Relaxed structures: P4/nmm SrTiN2(001) on F-43m ZnSe(100)

2 cells of SrTiN2(001) on 2 of ZnSe(100), with [1-10] along [001]; the film is strained by +2.9% and +2.9% in the plane and −1.9% along its normal. The learned potential PET-MAD placed the film on the substrate, for up to three pairs of terminations. DFT then relaxed up to 6 Å on each side of the interface, with the rest of the substrate held and the rest of the film rigid, and the same atoms of each slab alone.

The interface (24 N, 14 Se, 12 Sr, 12 Ti and 14 Zn atoms), relaxed in r2SCAN+rVV10:
76
Lattice="3.9914 3.9914 0 -3.9914 3.9914 0 0 0 53.76" pbc="T T F"
Zn 1.99 2.002 6.807
Se -0.246 1.996 6.931
Se 0.238 5.988 6.926
Zn -0.005 3.993 8.394
Zn 3.988 3.991 8.393
Se -2 4.002 9.822
Se 1.991 3.98 9.822
Zn -1.996 1.996 11.234
Zn 1.996 1.996 11.234
Se 0 1.996 12.645
Se 0 5.987 12.645
Zn 0 0 14.056
Zn 0 3.991 14.056
Se -1.996 3.991 15.467
Se 1.996 3.991 15.467
Zn -1.996 1.996 16.878
Zn 1.996 1.996 16.878
Se 0 1.996 18.29
Se 0 5.987 18.29
Zn 0.001 0 19.696
Zn 0.005 3.991 19.692
Se -1.989 3.991 21.096
Se 1.995 3.991 21.101
Zn -1.987 1.999 22.498
Zn -1.986 5.984 22.498
Se 0.007 1.843 23.953
Se 0.007 6.14 23.954
Zn 0.039 3.991 24.92
Sr -1.93 1.987 26.702
Sr -1.935 5.989 26.701
N 0.069 3.99 26.85
N -3.922 3.994 26.986
Ti -3.924 3.992 28.73
Ti 0.066 3.992 28.713
N -1.902 3.992 29.349
N 2.034 3.992 29.347
N 0.066 2.019 29.369
N 0.066 5.964 29.368
Ti -1.929 1.996 29.987
Ti -1.93 5.988 29.987
N -1.929 1.996 31.797
N -1.929 5.988 31.797
Sr -3.926 3.992 31.868
Sr 0.066 3.992 31.868
Sr -1.93 1.997 34.358
N -3.925 3.993 34.43
N 0.067 3.993 34.43
Sr -1.93 5.988 34.358
Ti -3.926 3.993 36.245
Ti 0.066 3.993 36.245
N 0.066 1.997 36.889
N -1.929 3.993 36.886
N 2.062 3.993 36.886
N 0.066 5.989 36.889
Ti -1.93 1.997 37.529
Ti -1.93 5.988 37.529
N -1.929 1.996 39.344
N -1.929 5.988 39.344
Sr -3.926 3.992 39.414
Sr 0.066 3.992 39.414
Sr -1.93 1.997 41.905
Sr -1.93 5.988 41.905
N -3.925 3.993 41.976
N 0.067 3.993 41.976
Ti -3.925 3.994 43.791
Ti 0.067 3.994 43.791
N 0.065 2 44.428
N -1.931 3.995 44.428
N 2.06 3.995 44.428
N 0.065 5.991 44.428
Ti -1.927 1.999 45.063
Ti -1.927 5.99 45.063
N -1.928 1.994 46.867
N -1.928 5.986 46.867
Sr -3.917 3.996 46.971
Sr 0.074 3.995 46.971

The strained slab of P4/nmm SrTiN2(001) alone (24 N, 12 Sr and 12 Ti atoms), relaxed in r2SCAN+rVV10:
48
Lattice="3.9914 3.9914 0 -3.9914 3.9914 0 0 0 33.6" pbc="T T F"
Sr -1.92 2.007 6.74
Sr -1.92 5.998 6.74
N -3.919 3.994 6.818
N 0.072 3.995 6.818
Ti -3.919 3.996 8.614
Ti 0.072 3.996 8.614
N 0.072 1.999 9.257
N -1.924 3.994 9.257
N 2.068 3.994 9.258
N 0.072 5.991 9.258
Ti -1.923 1.998 9.904
Ti -1.923 5.99 9.904
N -1.923 1.998 11.711
N -1.923 5.989 11.711
Sr -3.919 3.994 11.781
Sr 0.072 3.994 11.781
Sr -1.924 1.998 14.272
N -3.919 3.994 14.343
N 0.073 3.994 14.343
Sr -1.924 5.99 14.272
Ti -3.92 3.994 16.158
Ti 0.072 3.994 16.158
N 0.072 1.999 16.803
N -1.923 3.994 16.799
N 2.068 3.994 16.799
N 0.072 5.99 16.803
Ti -1.923 1.998 17.442
Ti -1.923 5.99 17.442
N -1.923 1.998 19.257
Sr -3.919 3.994 19.328
Sr 0.072 3.994 19.328
N -1.923 5.989 19.257
Sr -1.924 1.998 21.818
Sr -1.924 5.99 21.818
N -3.919 3.994 21.889
N 0.073 3.994 21.889
Ti -3.918 3.996 23.704
Ti 0.073 3.996 23.704
N 0.071 2.002 24.342
N -1.925 3.997 24.341
N 2.066 3.997 24.341
N 0.071 5.993 24.342
Ti -1.921 2 24.977
Ti -1.921 5.992 24.977
N -1.922 1.996 26.78
N -1.922 5.987 26.78
Sr -3.911 3.997 26.884
Sr 0.081 3.997 26.884

The interface (24 N, 14 Se, 12 Sr, 12 Ti and 14 Zn atoms), relaxed in r2SCAN+rVV10:
76
Lattice="3.9914 3.9914 0 -3.9914 3.9914 0 0 0 57.6" pbc="T T F"
Se -0.01 1.993 7.279
Zn -0.003 0.492 9.004
Zn 0 3.499 9.001
Se -1.997 3.993 10.322
Se 1.991 3.994 10.325
Zn -1.974 5.989 11.752
Zn 1.976 5.99 11.754
Se 0 1.996 13.158
Se 0 5.987 13.158
Zn 0 0 14.569
Zn 0 3.991 14.569
Se -1.996 3.991 15.981
Se 1.996 3.991 15.981
Zn -1.996 1.996 17.392
Zn 1.996 1.996 17.392
Se 0 1.996 18.803
Se 0 5.987 18.803
Zn 0 0 20.214
Zn 0 3.991 20.214
Se -1.995 3.988 21.643
Se 1.996 3.989 21.617
Zn 1.999 2.017 23.033
Zn 1.999 5.959 23.035
Se 0.004 1.991 24.471
Se 0.003 5.983 24.471
Zn -3.533 3.987 25.789
Zn -0.453 3.987 25.79
Se -1.993 3.977 27.517
Sr 2.014 5.946 30.1
Sr -1.976 5.979 30.102
N 0.081 3.964 30.263
N 3.946 3.963 30.264
Ti 0.027 3.964 32.052
Ti 0.009 7.955 32.052
N 0.018 1.968 32.701
N -1.978 3.963 32.679
N 2.014 3.963 32.722
N 0.018 5.959 32.702
Ti -1.978 5.958 33.327
Ti 2.014 5.961 33.327
N -1.977 5.959 35.139
N 2.014 5.959 35.139
Sr 0.018 3.963 35.21
Sr 0.018 7.955 35.21
Sr -1.978 5.96 37.7
Sr 2.013 5.96 37.7
N 0.019 3.964 37.772
N 0.018 7.955 37.772
Ti 0.018 3.964 39.587
Ti 0.018 7.955 39.587
N 0.018 1.969 40.231
N -1.977 3.964 40.227
N 2.014 3.964 40.227
N 0.018 5.96 40.231
Ti -1.978 5.96 40.871
Ti 2.014 5.96 40.871
N -1.977 5.959 42.686
N 2.014 5.959 42.686
Sr 0.018 3.963 42.756
Sr 0.018 7.955 42.756
Sr -1.978 5.96 45.247
Sr 2.013 5.96 45.247
N 0.019 3.964 45.318
N 0.018 7.955 45.318
Ti 0.019 3.966 47.133
Ti 0.019 7.957 47.133
N 0.017 1.971 47.77
N -1.98 3.966 47.769
N 2.012 3.966 47.769
N 0.017 5.963 47.77
Ti -1.975 5.961 48.405
Ti 2.016 5.961 48.405
N -1.976 5.957 50.209
N 2.015 5.957 50.209
Sr -3.965 3.967 50.313
Sr 0.026 3.967 50.313
